Relaxed structures: Pm-3m NiAl(110) on Pm-3m RuAl(100)

3 cells of NiAl(110) on 4 of RuAl(100), with [1-10] along [011]; the film is strained by +4.2% and −1.7% in the plane and +0.5% along its normal. The learned potential PET-MAD placed the film on the substrate, for up to three pairs of terminations. DFT then relaxed up to 6 Å on each side of the interface, with the rest of the substrate held and the rest of the film rigid, and the same atoms of each slab alone.

The interface (34 Al, 18 Ni and 16 Ru atoms), relaxed in r2SCAN+rVV10:
68
Lattice="2.9786 2.9786 0 -5.9573 5.9573 0 0 0 35.84" pbc="T T F"
Al -1.488 1.49 6.742
Al 1.49 1.49 6.742
Al -4.467 4.469 6.742
Al -1.488 4.469 6.742
Ru 0.001 2.977 8.008
Ru -2.978 5.956 8.008
Ru 0.001 5.956 8.008
Ru -2.978 8.934 8.008
Al -1.488 1.489 9.566
Al -4.467 4.468 9.566
Al -1.488 4.468 9.566
Al -4.467 7.446 9.566
Ru 0 0 11.015
Ru -2.978 2.978 11.015
Ru 0 2.978 11.015
Ru -2.978 5.957 11.015
Al 1.485 1.485 12.486
Al -1.46 4.498 12.486
Al 1.474 4.457 12.486
Al -1.503 7.428 12.486
Ru -2.915 3.041 14.007
Ru -0.03 2.955 13.988
Ru 2.97 2.969 13.972
Ru -3.01 5.921 13.992
Al -1.344 4.613 15.435
Al -1.583 7.381 15.449
Al 1.472 1.482 15.459
Al 1.442 4.388 15.453
Ru -2.991 8.909 16.912
Ru -0.124 2.904 16.97
Ru -2.718 3.24 16.987
Ru -3.096 5.814 16.976
Al -0.816 5.088 18.836
Al 1.417 3.369 18.891
Al -2.529 7.339 18.876
Ni -4.952 6.911 18.972
Ni -1.306 2.747 19.17
Ni -3.154 4.619 19.178
Al -0.134 1.776 21.006
Ni 0.336 4.268 20.981
Al -4.137 5.778 21.009
Ni -1.645 6.246 20.976
Ni -3.641 8.224 20.97
Al -2.141 3.768 21.122
Ni -1.116 2.773 23.047
Al 1.334 3.269 23.024
Ni -3.14 4.792 23.047
Al -0.645 5.266 23.043
Ni -5.149 6.72 23.032
Al -2.642 7.243 23.025
Al -0.149 1.791 25.059
Al -2.135 3.777 25.059
Ni 0.348 4.272 25.071
Al -4.121 5.762 25.059
Ni -1.638 6.258 25.071
Ni -3.624 8.243 25.071
Ni -1.139 2.787 27.045
Ni -3.124 4.773 27.045
Ni -5.11 6.759 27.045
Al 1.343 3.284 27.1
Al -0.643 5.269 27.1
Al -2.628 7.255 27.1
Ni 0.355 4.281 29.036
Ni -1.631 6.266 29.036
Ni -3.617 8.252 29.036
Al -0.143 1.798 29.145
Al -2.129 3.784 29.145
Al -4.115 5.77 29.145

The strained slab of Pm-3m NiAl(110) alone (18 Al and 18 Ni atoms), relaxed in r2SCAN+rVV10:
36
Lattice="2.9786 2.9786 0 -5.9573 5.9573 0 0 0 24" pbc="T T F"
Al 1.351 3.29 6.874
Al -0.635 5.276 6.874
Al -2.621 7.262 6.874
Ni -1.131 2.794 7.041
Ni -3.117 4.78 7.041
Ni -5.103 6.766 7.041
Al -0.139 1.8 8.965
Al -2.125 3.786 8.965
Ni 0.357 4.282 8.967
Al -4.111 5.772 8.965
Ni -1.629 6.268 8.967
Ni -3.614 8.254 8.967
Ni -1.133 2.792 10.978
Al 1.349 3.289 10.99
Ni -3.119 4.778 10.978
Al -0.636 5.274 10.99
Ni -5.105 6.764 10.978
Al -2.622 7.26 10.99
Al -0.141 1.799 13.006
Al -2.127 3.784 13.006
Ni 0.356 4.28 13.019
Al -4.113 5.77 13.006
Ni -1.63 6.265 13.019
Ni -3.616 8.251 13.019
Ni -1.131 2.795 14.993
Al 1.351 3.292 15.048
Ni -3.116 4.781 14.993
Al -0.635 5.277 15.048
Ni -5.102 6.767 14.993
Al -2.62 7.263 15.048
Ni 0.363 4.289 16.983
Ni -1.623 6.274 16.983
Ni -3.609 8.26 16.983
Al -0.135 1.806 17.093
Al -2.121 3.792 17.093
Al -4.107 5.778 17.093
